Relaxed structures from a DFT study of NO adsorbed on amorphous Al2O3 with 7.2 F per nm²

They can include metastable forms and reference structures, such as a clean host or a free molecule. Learned potentials proposed many of the starting structures, and made any amorphous part.

A slab (Al36F8H6NO54, net moment 1 μB), relaxed in r2SCAN+rVV10 with the first 52 atoms held:
105
Lattice="10.3634 0 0 -0.0736 10.699 0 0 0 28" pbc="T T F"
H 0.559 4.656 5
H 9.607 0.713 5.199
H 5.632 10.403 5.731
O 0.467 5.129 5.829
O 9.748 10.666 5.761
H 9.216 6.821 6.071
O 5.081 10.394 6.52
H 5.85 3.325 6.611
H 1.074 0.032 6.696
O 8.667 6.339 6.703
O 9.895 2.857 6.856
O 7.309 9.059 6.923
O 7.394 1.112 7.008
O 5.21 2.731 7.013
O 2.407 3.369 7.13
Al 9.449 4.684 7.081
Al 1.776 5.05 7.104
O 2.843 6.349 7.106
Al 8.641 10.293 7.097
O 1.708 0.529 7.281
Al 1.059 2.227 7.485
Al 5.694 1.061 7.626
O 7.882 4.029 7.639
O 9.609 8.793 7.656
Al 8.473 2.212 7.85
Al 5.698 9.097 7.78
Al 8.071 7.673 7.858
O 3.776 9.044 8.201
Al 3.864 3.176 8.336
O 0.419 4.942 8.326
O 9.387 0.712 8.424
Al 3.141 7.388 8.432
O 4.031 1.361 8.509
O 6.329 7.542 8.528
Al 2.936 10.63 8.5
O 5.972 10.427 8.972
Al 6.879 4.149 9.114
O 0.801 2.328 9.245
O 5.134 4.168 9.174
Al 10.305 8.272 9.16
O 1.593 7.613 9.329
O 9.011 7.104 9.36
O 7.605 2.534 9.503
O 2.728 4.054 9.619
Al 0.226 0.58 9.739
O 4.096 6.629 9.674
Al 0.954 4.024 9.782
O 1.936 10.629 9.955
O 7.274 5.504 10.122
Al 5.875 6.843 10.183
O 9.971 9.604 10.252
Al 4.009 4.947 10.604
Al 8.879 5.945 10.703
Al 5.892 10.092 10.683
O 10.068 4.609 10.887
Al 8.131 1.839 11.043
Al 1.984 7.237 11.042
O 9.811 1.268 11.225
O 6.342 8.376 11.212
O 7.015 0.559 11.47
O 2.481 5.627 11.53
O 5.216 5.709 11.644
O 0.301 7.43 11.655
Al 2.602 10.426 11.687
O 4.46 10.549 11.66
Al 10.072 9.137 11.903
O 2.766 8.524 11.98
O 8.049 3.243 12.105
O 2.303 1.424 12.33
O 5.225 2.491 12.303
O 8.61 5.898 12.53
O 0.899 10.178 12.586
Al 0.453 1.2 12.749
Al 9.561 4.269 12.704
Al 5.748 0.689 12.943
F 0.439 3.007 12.91
O 8.837 8.502 12.944
Al 7.051 8.49 12.962
Al 3.621 2.328 13.051
Al 6.642 3.159 13.2
Al 2.261 5.221 13.269
Al 5.126 5.945 13.376
Al 9.972 6.963 13.359
O 0.55 5.431 13.474
O 3.233 3.883 13.579
Al 2.759 8.14 13.723
O 6.596 9.995 13.685
O 6.481 7.048 13.801
O 3.466 6.521 13.858
O 9.523 1.18 14.035
O 6.171 4.643 14.01
F 4.274 1.034 14.06
O 6.826 1.677 14.08
Al 7.682 5.642 14.235
F 1.058 7.874 14.156
O 8.717 4.084 14.383
F 3.424 9.312 14.646
Al 7.927 0.397 14.668
F 8.992 6.718 14.863
Al 9.416 2.628 15.14
F 8.285 9.87 15.711
F 0.518 2.971 15.821
F 8.3 1.781 16.131
N 7.136 5.674 16.389
O 6.399 6.332 16.954

A slab (Al36F8H6NO54, net moment 1 μB), relaxed in r2SCAN+rVV10 with the first 52 atoms held:
105
Lattice="10.3634 0 0 -0.0736 10.699 0 0 0 28" pbc="T T F"
H 0.559 4.656 5
H 9.607 0.713 5.199
H 5.632 10.403 5.731
O 0.467 5.129 5.829
O 9.748 10.666 5.761
H 9.216 6.821 6.071
O 5.081 10.394 6.52
H 5.85 3.325 6.611
H 1.074 0.032 6.696
O 8.667 6.339 6.703
O 9.895 2.857 6.856
O 7.309 9.059 6.923
O 7.394 1.112 7.008
O 5.21 2.731 7.013
O 2.407 3.369 7.13
Al 9.449 4.684 7.081
Al 1.776 5.05 7.104
O 2.843 6.349 7.106
Al 8.641 10.293 7.097
O 1.708 0.529 7.281
Al 1.059 2.227 7.485
Al 5.694 1.061 7.626
O 7.882 4.029 7.639
O 9.609 8.793 7.656
Al 8.473 2.212 7.85
Al 5.698 9.097 7.78
Al 8.071 7.673 7.858
O 3.776 9.044 8.201
Al 3.864 3.176 8.336
O 0.419 4.942 8.326
O 9.387 0.712 8.424
Al 3.141 7.388 8.432
O 4.031 1.361 8.509
O 6.329 7.542 8.528
Al 2.936 10.63 8.5
O 5.972 10.427 8.972
Al 6.879 4.149 9.114
O 0.801 2.328 9.245
O 5.134 4.168 9.174
Al 10.305 8.272 9.16
O 1.593 7.613 9.329
O 9.011 7.104 9.36
O 7.605 2.534 9.503
O 2.728 4.054 9.619
Al 0.226 0.58 9.739
O 4.096 6.629 9.674
Al 0.954 4.024 9.782
O 1.936 10.629 9.955
O 7.274 5.504 10.122
Al 5.875 6.843 10.183
O 9.971 9.604 10.252
Al 4.009 4.947 10.604
Al 8.882 5.94 10.689
Al 5.896 10.092 10.678
O 10.07 4.606 10.89
Al 8.145 1.839 11.047
Al 1.979 7.245 11.043
O 9.825 1.266 11.247
O 6.344 8.379 11.206
O 7.016 0.563 11.465
O 2.469 5.632 11.525
O 5.21 5.712 11.649
O 4.461 10.55 11.643
O 0.3 7.442 11.667
Al 2.604 10.438 11.672
Al 10.071 9.153 11.91
O 2.763 8.533 11.977
O 8.04 3.252 12.099
O 2.308 1.445 12.259
O 5.209 2.511 12.277
O 8.608 5.906 12.503
O 0.908 10.181 12.608
Al 9.563 4.263 12.7
Al 0.472 1.204 12.812
Al 5.734 0.701 12.915
O 8.829 8.509 12.946
Al 3.603 2.343 13.021
F 0.443 3.014 12.951
Al 7.04 8.503 12.958
Al 6.619 3.171 13.186
Al 2.242 5.231 13.264
Al 5.092 5.947 13.385
Al 9.957 6.977 13.371
O 0.53 5.44 13.48
O 3.231 3.9 13.561
Al 2.736 8.151 13.719
O 6.567 10.003 13.676
O 6.462 7.053 13.778
O 3.438 6.532 13.857
F 4.258 1.035 14.022
O 9.449 1.21 14.027
O 6.161 4.658 14.014
O 6.788 1.689 14.064
Al 7.664 5.656 14.112
F 1.036 7.883 14.174
O 8.67 4.105 14.366
F 3.412 9.321 14.639
Al 7.88 0.398 14.664
F 8.914 6.695 14.856
N 1.748 1.15 15.01
Al 9.302 2.642 15.147
F 8.29 9.861 15.669
O 1.648 0.359 15.826
F 0.354 3.009 15.924
F 8.204 1.759 16.129

A slab (Al36F8H6NO54, net moment 1 μB), relaxed in r2SCAN+rVV10 with the first 52 atoms held:
105
Lattice="10.3634 0 0 -0.0736 10.699 0 0 0 28" pbc="T T F"
H 0.559 4.656 5
H 9.607 0.713 5.199
H 5.632 10.403 5.731
O 0.467 5.129 5.829
O 9.748 10.666 5.761
H 9.216 6.821 6.071
O 5.081 10.394 6.52
H 5.85 3.325 6.611
H 1.074 0.032 6.696
O 8.667 6.339 6.703
O 9.895 2.857 6.856
O 7.309 9.059 6.923
O 7.394 1.112 7.008
O 5.21 2.731 7.013
O 2.407 3.369 7.13
Al 9.449 4.684 7.081
Al 1.776 5.05 7.104
O 2.843 6.349 7.106
Al 8.641 10.293 7.097
O 1.708 0.529 7.281
Al 1.059 2.227 7.485
Al 5.694 1.061 7.626
O 7.882 4.029 7.639
O 9.609 8.793 7.656
Al 8.473 2.212 7.85
Al 5.698 9.097 7.78
Al 8.071 7.673 7.858
O 3.776 9.044 8.201
Al 3.864 3.176 8.336
O 0.419 4.942 8.326
O 9.387 0.712 8.424
Al 3.141 7.388 8.432
O 4.031 1.361 8.509
O 6.329 7.542 8.528
Al 2.936 10.63 8.5
O 5.972 10.427 8.972
Al 6.879 4.149 9.114
O 0.801 2.328 9.245
O 5.134 4.168 9.174
Al 10.305 8.272 9.16
O 1.593 7.613 9.329
O 9.011 7.104 9.36
O 7.605 2.534 9.503
O 2.728 4.054 9.619
Al 0.226 0.58 9.739
O 4.096 6.629 9.674
Al 0.954 4.024 9.782
O 1.936 10.629 9.955
O 7.274 5.504 10.122
Al 5.875 6.843 10.183
O 9.971 9.604 10.252
Al 4.009 4.947 10.604
Al 8.879 5.946 10.703
Al 5.892 10.091 10.683
O 10.067 4.609 10.887
Al 8.131 1.839 11.042
Al 1.983 7.237 11.042
O 9.811 1.268 11.225
O 6.342 8.376 11.211
O 7.015 0.559 11.47
O 2.48 5.627 11.529
O 5.215 5.71 11.645
O 0.299 7.429 11.654
Al 2.602 10.424 11.687
O 4.459 10.547 11.66
Al 10.071 9.136 11.903
O 2.764 8.524 11.98
O 8.049 3.243 12.104
O 2.303 1.423 12.33
O 5.222 2.49 12.299
O 8.61 5.898 12.529
O 0.898 10.178 12.586
Al 0.454 1.199 12.748
Al 9.562 4.269 12.704
Al 5.746 0.688 12.942
F 0.44 3.006 12.911
O 8.837 8.503 12.945
Al 3.619 2.328 13.05
Al 7.05 8.488 12.963
Al 6.639 3.158 13.194
Al 2.261 5.222 13.269
Al 5.125 5.946 13.38
Al 9.97 6.963 13.361
O 0.55 5.432 13.474
O 3.232 3.883 13.578
Al 2.757 8.141 13.723
O 6.597 9.996 13.684
O 6.482 7.046 13.799
O 3.464 6.522 13.857
O 9.523 1.179 14.034
O 6.171 4.64 14.005
F 4.274 1.036 14.06
O 6.824 1.679 14.078
Al 7.679 5.644 14.23
F 1.055 7.875 14.157
O 8.721 4.084 14.383
F 3.418 9.32 14.64
Al 7.925 0.398 14.663
F 8.985 6.719 14.864
Al 9.422 2.628 15.136
F 8.286 9.883 15.716
F 0.522 2.973 15.822
F 8.299 1.8 16.133
N 7.105 5.566 16.373
O 7.517 4.887 17.189
